Relaxed structures: Fm-3m Ca(111) on I41md NbP(101)

6 cells of Ca(111) on 4 of NbP(101), with [1-21] along [010]; the film is strained by +0.8% and −2.0% in the plane and +0.2% along its normal. The learned potential PET-MAD placed the film on the substrate, for up to three pairs of terminations. DFT then relaxed up to 6 Å on each side of the interface, with the rest of the substrate held and the rest of the film rigid, and the same atoms of each slab alone.

The interface (Ca24Nb32P32), relaxed in r2SCAN+rVV10:
88
Lattice="-6.6686 0 0 0 -11.8763 0 0 0 35.84" pbc="T T F"
Nb -3.335 -6.092 6.517
Nb 0 -6.092 6.517
Nb -5.002 -0.154 6.517
Nb -1.668 -0.154 6.517
Nb -6.666 -9.603 7.206
Nb -3.331 -9.603 7.206
Nb -4.998 -3.665 7.206
Nb -1.664 -3.665 7.206
P -5 -7.694 7.472
P -1.666 -7.694 7.472
P -6.667 -1.756 7.472
P -3.333 -1.756 7.472
P -5.001 -10.839 8.564
P -1.666 -10.839 8.564
P -6.668 -4.901 8.564
P -3.333 -4.901 8.564
Nb -6.667 -7.252 9.467
Nb -3.333 -7.252 9.467
Nb -5 -1.314 9.467
Nb -1.666 -1.314 9.467
Nb -6.667 -10.429 10.365
Nb -3.333 -10.429 10.365
Nb -5 -4.49 10.365
Nb -1.665 -4.49 10.365
P -5.002 -8.581 10.841
P -1.668 -8.581 10.841
P -3.335 -2.643 10.841
P 0 -2.643 10.841
P -5.002 -11.846 11.652
P -1.667 -11.846 11.652
P -3.334 -5.908 11.652
P 0 -5.908 11.652
Nb -3.334 -8.206 12.717
Nb 0 -8.206 12.717
Nb -5.002 -2.268 12.717
Nb -1.667 -2.268 12.717
Nb -3.334 -11.368 13.524
Nb 0 -11.374 13.524
Nb -5.001 -5.467 13.514
Nb -1.667 -5.467 13.514
P -5.002 -9.544 14.133
P -1.667 -9.545 14.133
P -3.334 -3.631 14.052
P 0 -3.631 14.051
P -3.333 -6.851 14.819
P 0 -6.852 14.82
P -4.991 -0.883 14.803
P -1.679 -0.882 14.804
Nb -5.003 -3.129 15.914
Nb -1.665 -3.128 15.914
Nb -3.335 -9.074 16.056
Nb 0 -9.073 16.058
Nb -5.001 -6.278 16.625
Nb -1.665 -6.279 16.628
Nb -0.001 -0.399 16.604
Nb -3.336 -0.397 16.656
P -3.332 -4.477 17.266
P 0 -4.479 17.265
P -5.006 -10.517 17.422
P -1.663 -10.516 17.424
P -5.026 -1.761 18.015
P -1.649 -1.756 18.012
P -6.665 -7.433 18.06
P -3.335 -7.43 18.051
Ca -5.002 -4.286 19.525
Ca -1.658 -4.246 19.528
Ca -4.979 -8.739 19.676
Ca -1.684 -8.725 19.677
Ca -0.012 -0.086 19.681
Ca -3.345 -0.617 19.935
Ca -3.324 -7.138 22.973
Ca -6.659 -5.321 23.039
Ca -3.308 -11.051 23.135
Ca -6.649 -9.319 23.113
Ca -3.316 -3.215 23.058
Ca -6.65 -1.384 23.063
Ca -5.623 -11.185 26.285
Ca -2.289 -9.206 26.285
Ca -5.623 -7.226 26.285
Ca -2.289 -5.247 26.285
Ca -5.623 -3.268 26.285
Ca -2.289 -1.288 26.285
Ca -1.252 -11.184 29.406
Ca -4.586 -9.204 29.406
Ca -1.252 -7.225 29.406
Ca -4.586 -5.246 29.406
Ca -1.252 -3.266 29.406
Ca -4.586 -1.287 29.406

The strained slab of Fm-3m Ca(111) alone (Ca24), relaxed in r2SCAN+rVV10:
24
Lattice="-6.6686 0 0 0 -11.8763 0 0 0 23.04" pbc="T T F"
Ca -0.988 -11.178 6.8
Ca -4.324 -9.198 6.8
Ca -0.999 -7.215 6.797
Ca -4.337 -5.241 6.795
Ca -0.989 -3.26 6.802
Ca -4.322 -1.28 6.798
Ca -3.309 -11.177 9.93
Ca -6.642 -9.2 9.925
Ca -3.308 -7.219 9.928
Ca -6.643 -5.238 9.927
Ca -3.311 -3.263 9.928
Ca -6.641 -1.282 9.928
Ca -5.61 -11.181 13.123
Ca -2.276 -9.202 13.123
Ca -5.61 -7.223 13.123
Ca -2.276 -5.243 13.123
Ca -5.61 -3.264 13.123
Ca -2.276 -1.284 13.123
Ca -1.239 -11.18 16.245
Ca -4.573 -9.201 16.245
Ca -1.239 -7.221 16.245
Ca -4.573 -5.242 16.245
Ca -1.239 -3.263 16.245
Ca -4.573 -1.283 16.245

The interface (Ca24Nb32P32), relaxed in r2SCAN+rVV10:
88
Lattice="-6.6686 0 0 0 -11.8763 0 0 0 38.4" pbc="T T F"
P -5.013 -10.108 7.352
P -1.679 -10.108 7.352
P -3.346 -4.17 7.352
P -0.012 -4.17 7.352
Nb -6.665 -6.245 8.557
Nb -3.331 -6.245 8.557
Nb -4.998 -0.307 8.557
Nb -1.664 -0.307 8.557
Nb -3.334 -9.576 9.201
Nb 0 -9.576 9.201
Nb -5.002 -3.638 9.201
Nb -1.667 -3.638 9.201
P -5 -7.706 9.705
P -1.666 -7.706 9.705
P -6.667 -1.768 9.705
P -3.333 -1.768 9.705
P -5.003 -10.895 10.589
P -1.668 -10.895 10.589
P -3.336 -4.957 10.589
P -0.001 -4.957 10.589
Nb -6.667 -7.276 11.619
Nb -3.333 -7.276 11.619
Nb -5 -1.338 11.619
Nb -1.666 -1.338 11.619
Nb -6.667 -10.465 12.431
Nb -3.333 -10.465 12.431
Nb -5 -4.527 12.431
Nb -1.665 -4.527 12.431
P -5.002 -8.643 12.955
P -1.667 -8.643 12.955
P -3.334 -2.705 12.955
P 0 -2.705 12.955
P -5.002 -11.846 13.755
P -1.667 -11.846 13.755
P -3.334 -5.908 13.755
P 0 -5.908 13.755
Nb -3.339 -8.204 14.823
Nb -0.001 -8.202 14.828
Nb -5.001 -2.265 14.828
Nb -1.663 -2.267 14.823
Nb -3.342 -11.42 15.624
Nb -0.005 -11.408 15.622
Nb -4.997 -5.47 15.623
Nb -1.661 -5.482 15.625
P -5.013 -9.579 16.169
P -1.674 -9.577 16.16
P -6.659 -3.641 16.17
P -3.329 -3.639 16.161
P -6.647 -6.863 16.981
P -3.342 -6.858 16.96
P -5.026 -0.926 16.979
P -1.661 -0.919 16.959
Nb -3.347 -9.12 17.993
Nb -0.021 -9.14 18.023
Nb -4.982 -3.202 18.025
Nb -1.657 -3.18 17.994
Nb -4.976 -6.257 18.71
Nb -1.674 -6.342 18.675
Nb -3.331 -0.411 18.672
Nb -0.028 -0.329 18.712
P -1.768 -10.495 19.369
P -3.235 -4.552 19.384
P -5.019 -10.399 19.51
P -6.658 -4.454 19.518
Ca -3.902 -8.195 21.159
Ca -1.142 -2.273 21.175
Ca -0.392 -9.76 21.576
Ca -4.631 -3.774 21.579
Ca -4.107 -11.873 21.727
Ca -0.862 -5.964 21.737
Ca -3.401 -6.018 24.696
Ca -0.011 -0.126 24.701
Ca -3.313 -9.916 24.792
Ca -3.326 -2.093 24.833
Ca -6.649 -7.996 24.85
Ca -0.044 -4.01 24.867
Ca -5.664 -9.981 28.009
Ca -2.33 -8.002 28.009
Ca -5.664 -6.022 28.009
Ca -2.33 -4.043 28.009
Ca -5.664 -2.064 28.009
Ca -2.33 -0.084 28.009
Ca -1.293 -9.98 31.13
Ca -4.627 -8.001 31.13
Ca -1.293 -6.021 31.13
Ca -4.627 -4.042 31.13
Ca -1.293 -2.062 31.13
Ca -4.627 -0.083 31.13
